Relaxed structures from a DFT study of Mg on Cd's site at the Cd core of the 30° Shockley partial in CdTe (F-43m)

They can include metastable forms and reference structures, such as a clean host or a free molecule. Learned potentials proposed many of the starting structures, and made any amorphous part.

The defect in the dipole's cell (Cd287MgTe288), relaxed in r2SCAN:
576
Lattice="24.8616 -22.7179 1.0841 23.4425 22.7179 -1.3517 0 0 18.5481" pbc="T T T"
Cd 33.181 11.87 -0.668
Te 30.52 10.885 -0.552
Cd 17.084 11.757 -0.552
Te 17.119 14.621 -0.551
Te 19.812 7.057 -0.489
Te 27.888 7.087 -0.454
Cd 30.542 8.061 -0.528
Te 22.477 10.845 -0.489
Cd 25.153 11.801 -0.489
Te 25.172 14.64 -0.466
Cd 19.812 15.554 -0.474
Cd 27.85 15.611 -0.508
Cd 27.957 4.256 -0.355
Cd 22.487 7.999 -0.448
Te 19.876 18.406 -0.394
Te 27.896 18.444 -0.424
Cd 22.573 19.371 -0.376
Te 30.888 -0.509 -0.12
Cd 17.45 0.373 -0.053
Cd 25.521 0.468 -0.133
Cd 33.497 0.515 -0.103
Te 20.359 -4.252 0.128
Cd 31.104 -3.35 0.112
Cd 23.017 -3.312 0.062
Te 36.619 -4.209 0.211
Te 17.768 -8.038 0.343
Cd 36.598 -7.096 0.326
Cd 15.047 -3.249 0.344
Cd 12.419 -7.078 0.612
Cd 39.33 -3.373 0.605
Te 9.74 -8.035 0.729
Te 12.402 -4.283 0.687
Cd 7.136 -3.283 0.846
Te 39.554 -0.488 0.889
Te 47.583 -0.501 0.851
Cd 44.939 0.468 0.91
Te 7.232 -0.451 0.962
Cd 4.598 0.499 1.084
Te 4.871 3.332 1.323
Cd 7.595 4.251 1.335
Cd 39.937 4.373 1.319
Te 7.654 7.106 1.441
Te 39.927 7.173 1.403
Mg 37.236 0.755 1.57
Te 13.119 3.176 1.617
Te 37.248 3.465 1.637
Cd 10.372 7.976 1.554
Cd 34.538 8.13 1.627
Te 34.534 10.938 1.642
Cd 13.068 11.784 1.643
Te 15.762 7.034 1.736
Cd 15.777 4.166 1.785
Te 31.901 7.115 1.787
Cd 18.44 7.974 1.822
Te 18.441 10.833 1.773
Te 26.504 10.864 1.828
Cd 21.123 11.774 1.827
Cd 29.174 11.832 1.771
Te 21.153 14.624 1.844
Te 29.181 14.661 1.803
Te 21.267 3.3 1.938
Cd 31.936 4.295 1.872
Te 23.859 7.078 1.877
Cd 26.527 8.029 1.862
Cd 23.837 15.58 1.856
Te 23.893 18.422 1.937
Cd 26.58 19.4 1.903
Cd 13.596 0.304 1.988
Te 29.312 3.292 1.97
Cd 23.931 4.239 1.973
Te 26.878 -0.492 2.195
Te 34.909 -0.482 2.221
Cd 21.511 0.472 2.177
Cd 29.524 0.467 2.18
Te 18.876 -0.487 2.26
Cd 24.4 -18.446 2.437
Te 24.385 -4.257 2.385
Te 32.497 -4.267 2.445
Cd 27.052 -3.326 2.376
Te 21.713 -19.422 2.509
Te 24.472 -15.609 2.525
Cd 27.16 -14.659 2.499
Te 27.178 -11.816 2.524
Cd 29.865 -10.887 2.54
Te 21.785 -8.03 2.542
Te 29.853 -8.037 2.497
Cd 24.456 -7.091 2.485
Cd 35.179 -3.359 2.488
Cd 19.01 -3.31 2.453
Cd 19.175 -14.621 2.618
Te 35.245 -11.871 2.623
Cd 21.823 -10.857 2.567
Cd 32.541 -7.131 2.553
Te 16.374 -4.289 2.627
Te 19.147 -11.804 2.664
Te 37.944 -8.056 2.658
Cd 16.423 -7.097 2.67
Cd 13.774 -10.853 2.845
Cd 40.64 -7.155 2.848
Te 13.757 -8.044 2.912
Te 40.693 -4.285 2.92
Cd 43.409 -3.369 3.009
Cd 11.125 -3.281 3.033
Cd 8.412 -7.078 3.056
Te 8.441 -4.26 3.145
Te 43.582 -0.518 3.215
Cd 40.973 0.512 3.209
Te 11.189 -0.477 3.328
Cd 8.579 0.532 3.262
Te 3.263 -0.476 3.395
Cd 0.616 0.479 3.446
Te 41.18 3.315 3.618
Te 8.949 3.342 3.661
Cd 38.59 8.116 3.735
Cd 11.719 4.174 3.865
Te 11.701 7.043 3.897
Te 35.904 7.206 3.933
Cd 35.86 4.411 3.958
Te 14.406 10.827 3.976
Cd 33.181 11.872 3.969
Te 17.213 3.279 4.148
Cd 14.397 7.95 4.05
Cd 30.543 8.061 4.108
Te 22.478 10.85 4.149
Te 30.521 10.886 4.084
Cd 17.089 11.763 4.088
Cd 25.155 11.803 4.148
Te 17.121 14.626 4.086
Cd 27.851 15.613 4.129
Te 33.287 3.318 4.199
Cd 19.88 4.221 4.247
Te 19.816 7.069 4.154
Te 27.888 7.087 4.182
Cd 22.492 8.006 4.192
Te 25.173 14.642 4.172
Cd 19.814 15.555 4.164
Te 19.876 18.408 4.242
Te 27.896 18.445 4.21
Te 25.306 3.297 4.302
Cd 27.957 4.256 4.281
Cd 22.573 19.371 4.263
Te 14.906 -0.507 4.498
Te 22.876 -0.482 4.505
Te 30.878 -0.509 4.514
Cd 25.524 0.469 4.502
Cd 33.486 0.513 4.514
Cd 17.526 0.469 4.583
Cd 28.409 -18.445 4.731
Te 28.423 -4.264 4.706
Cd 23.026 -3.312 4.699
Cd 31.101 -3.349 4.748
Te 25.709 -19.405 4.751
Cd 20.425 -18.436 4.834
Te 28.49 -15.601 4.815
Cd 31.191 -14.676 4.848
Cd 23.152 -14.65 4.849
Cd 25.834 -10.874 4.841
Te 25.808 -8.035 4.807
Cd 28.486 -7.109 4.808
Te 20.372 -4.262 4.771
Te 36.615 -4.211 4.841
Te 20.47 -15.609 4.929
Te 23.154 -11.816 4.882
Te 31.213 -11.821 4.862
Cd 33.915 -10.923 4.942
Te 33.915 -8.051 4.879
Cd 20.435 -7.086 4.865
Cd 15.03 -3.285 4.944
Cd 17.805 -10.861 4.991
Te 17.773 -8.046 4.984
Cd 36.596 -7.099 4.96
Te 15.124 -11.792 5.151
Cd 12.421 -7.088 5.248
Cd 39.324 -3.385 5.241
Te 12.397 -4.284 5.347
Te 9.739 -8.032 5.367
Cd 7.139 -3.288 5.475
Te 39.581 -0.503 5.529
Te 47.578 -0.501 5.488
Cd 44.933 0.467 5.544
Te 7.247 -0.454 5.586
Cd 4.61 0.5 5.719
Cd 12.496 0.3 5.828
Te 4.881 3.332 5.959
Cd 7.611 4.246 5.993
Cd 39.952 4.375 5.955
Te 39.93 7.176 6.04
Te 7.66 7.101 6.086
Cd 37.23 0.759 6.227
Te 13.035 3.167 6.184
Cd 10.382 7.956 6.237
Te 37.25 3.513 6.274
Cd 34.539 8.128 6.261
Te 34.535 10.937 6.277
Cd 13.063 11.788 6.281
Cd 15.745 4.072 6.443
Te 15.739 6.97 6.377
Te 31.901 7.115 6.424
Te 18.433 10.813 6.41
Cd 29.173 11.83 6.408
Te 29.178 14.658 6.441
Cd 31.936 4.295 6.509
Te 23.863 7.079 6.515
Cd 18.408 7.948 6.462
Cd 26.53 8.029 6.5
Te 26.504 10.864 6.465
Cd 21.113 11.763 6.466
Te 21.15 14.616 6.481
Cd 23.834 15.577 6.494
Cd 26.583 19.397 6.54
Te 21.275 3.299 6.581
Te 29.311 3.293 6.607
Cd 23.937 4.24 6.612
Te 23.894 18.42 6.574
Te 26.876 -0.491 6.834
Te 34.867 -0.505 6.848
Cd 21.522 0.469 6.811
Cd 29.523 0.468 6.819
Te 18.886 -0.481 6.893
Te 24.385 -4.256 7.026
Cd 27.053 -3.325 7.015
Te 21.71 -19.423 7.145
Cd 24.397 -18.446 7.074
Cd 27.158 -14.658 7.134
Te 29.851 -8.037 7.132
Cd 24.456 -7.09 7.124
Te 32.495 -4.268 7.08
Cd 35.185 -3.376 7.127
Cd 18.995 -3.308 7.073
Te 24.47 -15.609 7.161
Te 27.176 -11.815 7.159
Cd 21.825 -10.856 7.206
Cd 29.863 -10.887 7.175
Te 21.785 -8.029 7.184
Cd 32.538 -7.13 7.184
Cd 19.177 -14.618 7.257
Te 35.246 -11.884 7.272
Te 19.149 -11.802 7.303
Te 37.942 -8.054 7.294
Cd 16.423 -7.082 7.299
Te 16.36 -4.278 7.258
Cd 13.775 -10.849 7.481
Cd 40.639 -7.157 7.486
Te 13.759 -8.041 7.55
Te 40.693 -4.287 7.557
Cd 43.409 -3.37 7.646
Cd 8.408 -7.08 7.697
Cd 11.085 -3.222 7.664
Te 8.425 -4.264 7.785
Te 43.586 -0.519 7.854
Cd 8.645 0.424 7.901
Cd 40.978 0.514 7.856
Te 3.267 -0.478 8.025
Cd 0.619 0.478 8.078
Te 11.234 -0.49 8.155
Te 8.931 3.279 8.31
Te 41.182 3.316 8.258
Cd 38.592 8.119 8.372
Cd 11.704 4.031 8.524
Te 11.709 6.948 8.55
Cd 35.855 4.42 8.606
Te 35.904 7.214 8.572
Te 14.4 10.816 8.607
Cd 33.181 11.869 8.605
Cd 14.379 7.938 8.673
Cd 30.543 8.061 8.746
Te 30.521 10.885 8.722
Cd 17.084 11.755 8.721
Te 17.119 14.62 8.722
Te 17.201 3.228 8.792
Te 33.287 3.319 8.835
Te 19.812 7.057 8.785
Te 27.888 7.087 8.821
Cd 22.487 7.999 8.826
Te 22.477 10.845 8.785
Cd 25.153 11.801 8.785
Te 25.172 14.64 8.809
Cd 19.812 15.553 8.799
Cd 27.85 15.611 8.766
Te 25.308 3.297 8.942
Cd 19.853 4.204 8.875
Cd 27.958 4.256 8.919
Te 19.876 18.406 8.879
Te 27.895 18.444 8.85
Cd 22.573 19.371 8.898
Te 14.866 -0.558 8.964
Te 22.872 -0.48 9.147
Cd 25.521 0.468 9.142
Te 30.878 -0.511 9.152
Cd 17.45 0.373 9.221
Cd 33.487 0.515 9.156
Te 28.425 -4.266 9.343
Cd 23.017 -3.312 9.336
Te 25.709 -19.405 9.385
Cd 28.408 -18.447 9.362
Te 25.81 -8.035 9.444
Cd 28.488 -7.11 9.446
Te 20.359 -4.252 9.402
Cd 31.102 -3.351 9.386
Cd 20.427 -18.437 9.472
Te 28.485 -15.601 9.45
Cd 23.155 -14.651 9.486
Cd 31.183 -14.67 9.481
Te 23.156 -11.817 9.52
Te 31.211 -11.817 9.497
Cd 25.836 -10.875 9.479
Te 33.913 -8.04 9.515
Cd 20.43 -7.076 9.503
Te 36.618 -4.213 9.482
Te 20.472 -15.61 9.566
Cd 17.804 -10.853 9.628
Cd 33.909 -10.907 9.573
Te 17.768 -8.038 9.617
Cd 36.598 -7.1 9.599
Cd 15.047 -3.249 9.618
Te 15.125 -11.789 9.787
Cd 12.419 -7.078 9.886
Cd 39.328 -3.385 9.879
Te 9.74 -8.037 10.003
Te 12.402 -4.283 9.961
Cd 7.136 -3.283 10.12
Te 47.584 -0.501 10.123
Te 7.232 -0.451 10.236
Te 39.588 -0.504 10.17
Cd 44.939 0.467 10.182
Cd 4.597 0.499 10.357
Te 4.87 3.332 10.597
Cd 7.595 4.251 10.609
Cd 39.953 4.378 10.593
Te 7.654 7.105 10.715
Te 39.93 7.178 10.677
Cd 37.234 0.759 10.848
Cd 10.372 7.975 10.828
Te 13.119 3.176 10.891
Te 37.251 3.514 10.912
Cd 34.539 8.132 10.901
Te 34.534 10.94 10.916
Cd 13.068 11.782 10.917
Te 15.761 7.034 11.01
Te 18.441 10.833 11.047
Cd 29.174 11.832 11.045
Cd 15.777 4.166 11.059
Cd 31.937 4.295 11.147
Te 31.902 7.115 11.061
Cd 18.44 7.974 11.096
Cd 26.527 8.029 11.137
Te 26.504 10.864 11.102
Cd 21.123 11.774 11.101
Te 21.152 14.624 11.118
Te 29.181 14.661 11.077
Cd 23.836 15.58 11.13
Te 21.268 3.3 11.213
Te 29.313 3.292 11.245
Cd 23.931 4.239 11.247
Te 23.859 7.078 11.151
Te 23.892 18.422 11.211
Cd 26.58 19.4 11.177
Cd 13.597 0.304 11.262
Te 18.876 -0.487 11.535
Te 26.879 -0.491 11.47
Te 34.872 -0.502 11.487
Cd 21.512 0.472 11.451
Cd 29.525 0.467 11.456
Cd 24.4 -18.446 11.711
Te 24.385 -4.257 11.659
Te 32.496 -4.269 11.719
Cd 19.01 -3.31 11.727
Cd 27.052 -3.326 11.651
Te 21.713 -19.422 11.782
Te 24.472 -15.609 11.799
Cd 27.16 -14.659 11.773
Te 27.177 -11.816 11.798
Cd 21.825 -10.855 11.841
Cd 29.865 -10.888 11.815
Te 21.785 -8.029 11.816
Te 29.852 -8.038 11.771
Cd 24.456 -7.091 11.759
Cd 32.54 -7.132 11.827
Cd 35.185 -3.373 11.764
Cd 19.177 -14.617 11.893
Te 35.245 -11.871 11.897
Te 19.148 -11.801 11.938
Te 37.944 -8.058 11.932
Cd 16.424 -7.097 11.944
Te 16.374 -4.288 11.901
Cd 13.775 -10.852 12.119
Cd 40.641 -7.16 12.122
Te 13.757 -8.043 12.186
Te 40.695 -4.29 12.195
Cd 8.413 -7.079 12.33
Cd 43.412 -3.371 12.284
Cd 11.125 -3.281 12.307
Te 8.441 -4.261 12.419
Te 43.591 -0.52 12.491
Cd 8.579 0.532 12.536
Cd 40.983 0.513 12.494
Te 11.189 -0.477 12.602
Te 3.263 -0.476 12.669
Cd 0.617 0.479 12.719
Te 8.949 3.342 12.935
Te 41.184 3.315 12.894
Cd 38.592 8.118 13.01
Cd 11.719 4.174 13.139
Cd 35.857 4.42 13.245
Te 11.701 7.043 13.171
Te 35.905 7.214 13.209
Cd 33.182 11.872 13.244
Cd 14.397 7.95 13.324
Te 14.406 10.827 13.25
Te 17.213 3.28 13.422
Te 19.816 7.069 13.428
Cd 30.543 8.062 13.382
Te 22.478 10.85 13.423
Te 30.521 10.886 13.358
Cd 17.089 11.762 13.363
Cd 25.155 11.803 13.422
Te 17.121 14.625 13.362
Te 25.172 14.642 13.445
Cd 19.814 15.555 13.438
Cd 27.851 15.613 13.403
Te 33.288 3.32 13.473
Cd 19.88 4.221 13.521
Te 27.889 7.087 13.456
Cd 22.492 8.006 13.466
Te 19.876 18.407 13.518
Te 27.896 18.445 13.484
Cd 22.573 19.371 13.537
Te 25.307 3.298 13.577
Cd 27.958 4.257 13.555
Te 14.906 -0.507 13.772
Te 22.878 -0.481 13.779
Te 30.882 -0.509 13.79
Cd 25.526 0.469 13.778
Cd 33.491 0.517 13.796
Cd 17.526 0.469 13.857
Te 25.709 -19.405 14.025
Cd 28.409 -18.445 14.004
Te 20.372 -4.261 14.045
Te 28.425 -4.264 13.98
Cd 23.026 -3.311 13.974
Cd 31.102 -3.349 14.022
Cd 20.428 -18.435 14.109
Te 28.49 -15.601 14.089
Cd 31.191 -14.676 14.122
Cd 23.154 -14.649 14.123
Te 31.214 -11.821 14.136
Cd 25.835 -10.873 14.116
Te 25.809 -8.034 14.081
Cd 20.436 -7.085 14.139
Cd 28.487 -7.108 14.082
Te 36.619 -4.213 14.118
Te 20.472 -15.608 14.203
Te 23.155 -11.816 14.156
Cd 33.915 -10.923 14.217
Te 33.915 -8.051 14.153
Cd 36.597 -7.101 14.235
Cd 15.03 -3.285 14.219
Cd 17.806 -10.859 14.266
Te 17.774 -8.045 14.258
Te 15.125 -11.79 14.425
Cd 12.422 -7.088 14.522
Cd 39.329 -3.387 14.514
Te 9.739 -8.032 14.642
Te 12.397 -4.283 14.621
Cd 7.139 -3.288 14.749
Te 39.594 -0.507 14.807
Te 47.582 -0.501 14.763
Cd 44.938 0.468 14.821
Te 7.247 -0.454 14.86
Cd 4.61 0.5 14.993
Cd 12.496 0.3 15.102
Te 4.881 3.332 15.233
Cd 39.955 4.375 15.23
Cd 7.611 4.246 15.267
Te 39.931 7.176 15.315
Te 7.66 7.101 15.36
Cd 37.239 0.76 15.47
Te 13.035 3.167 15.458
Cd 10.382 7.956 15.511
Cd 34.539 8.13 15.538
Te 37.252 3.514 15.551
Te 34.535 10.938 15.553
Cd 13.063 11.789 15.556
Cd 15.745 4.072 15.717
Te 15.739 6.97 15.651
Te 31.901 7.116 15.698
Cd 18.408 7.948 15.736
Te 18.433 10.813 15.685
Te 26.504 10.864 15.739
Cd 21.113 11.763 15.74
Cd 29.173 11.83 15.682
Te 29.178 14.658 15.714
Cd 31.937 4.296 15.784
Te 23.863 7.079 15.788
Cd 26.53 8.029 15.774
Te 21.15 14.616 15.756
Cd 23.834 15.577 15.768
Te 23.894 18.42 15.849
Cd 26.583 19.398 15.814
Te 21.275 3.299 15.855
Te 29.313 3.293 15.882
Cd 23.937 4.24 15.885
Te 26.88 -0.49 16.109
Te 34.879 -0.5 16.128
Cd 21.522 0.469 16.085
Cd 29.528 0.468 16.095
Te 18.886 -0.48 16.167
Cd 24.398 -18.445 16.348
Te 24.386 -4.256 16.3
Cd 18.995 -3.308 16.347
Cd 27.054 -3.324 16.29
Te 21.711 -19.422 16.42
Te 24.471 -15.609 16.435
Cd 27.159 -14.658 16.408
Te 27.177 -11.815 16.434
Cd 29.864 -10.886 16.449
Te 29.853 -8.036 16.406
Cd 24.457 -7.09 16.398
Te 32.498 -4.265 16.354
Cd 35.189 -3.373 16.403
Cd 19.178 -14.618 16.531
Te 35.247 -11.883 16.546
Cd 21.826 -10.855 16.48
Te 21.786 -8.028 16.459
Cd 32.54 -7.128 16.458
Te 16.36 -4.277 16.532
Te 19.149 -11.802 16.577
Te 37.942 -8.053 16.57
Cd 16.423 -7.082 16.574
Cd 13.775 -10.849 16.756
Te 13.759 -8.041 16.825
Cd 40.64 -7.155 16.761
Te 40.693 -4.286 16.835
Cd 43.409 -3.368 16.922
Cd 11.085 -3.221 16.937
Cd 8.408 -7.08 16.97
Te 8.425 -4.264 17.058
Te 43.589 -0.519 17.129
Cd 40.982 0.513 17.137
Cd 8.645 0.425 17.175
Te 3.268 -0.477 17.3
Te 11.234 -0.49 17.429
Cd 0.62 0.479 17.354
Te 41.182 3.316 17.535
Te 8.931 3.28 17.584
Cd 38.592 8.119 17.646
Cd 11.703 4.031 17.798
Te 11.71 6.949 17.824
Te 35.905 7.211 17.847
Cd 35.861 4.418 17.891
Cd 14.379 7.939 17.948
Te 14.401 10.816 17.882
Te 17.201 3.228 18.066
Te 33.289 3.319 18.11
Cd 19.852 4.205 18.149
Te 14.866 -0.558 18.238
Te 25.307 3.297 18.216
Te 22.872 -0.481 18.421
Cd 28.409 -18.446 18.636
Te 28.427 -4.264 18.617
Te 25.709 -19.405 18.66
Cd 20.427 -18.437 18.748
Te 28.486 -15.601 18.724
Te 25.811 -8.034 18.718
Cd 28.489 -7.109 18.72
Te 20.473 -15.61 18.84
Cd 23.155 -14.65 18.761
Cd 31.183 -14.67 18.755
Te 23.156 -11.817 18.794
Te 31.211 -11.816 18.772
Cd 25.836 -10.874 18.753
Cd 33.909 -10.906 18.847
Te 33.913 -8.039 18.788
Cd 20.43 -7.076 18.777
Cd 17.804 -10.854 18.902
Te 15.125 -11.789 19.062
